Relaxed crystal structures

MgCd2S3 (Imm2), relaxed in r2SCAN+rVV10:
{"group": "Imm2", "cell": {"a": 4.092, "b": 12.263, "c": 5.77}, "sites": [["Mg", "2a", 0, 0, 0], ["Cd", "4d", 0, 0.3346, 0.9968], ["S", "2b", 0, 0.5, 0.7324], ["S", "4d", 0, 0.162, 0.7555]]}

MgZn2Te3 (Imm2), relaxed in r2SCAN+rVV10:
{"group": "Imm2", "cell": {"a": 4.371, "b": 13.171, "c": 6.215}, "sites": [["Mg", "2a", 0, 0, 0], ["Zn", "4d", 0, 0.3311, 1.0001], ["Te", "2b", 0, 0.5, 0.7712], ["Te", "4d", 0, 0.1726, 0.741]]}
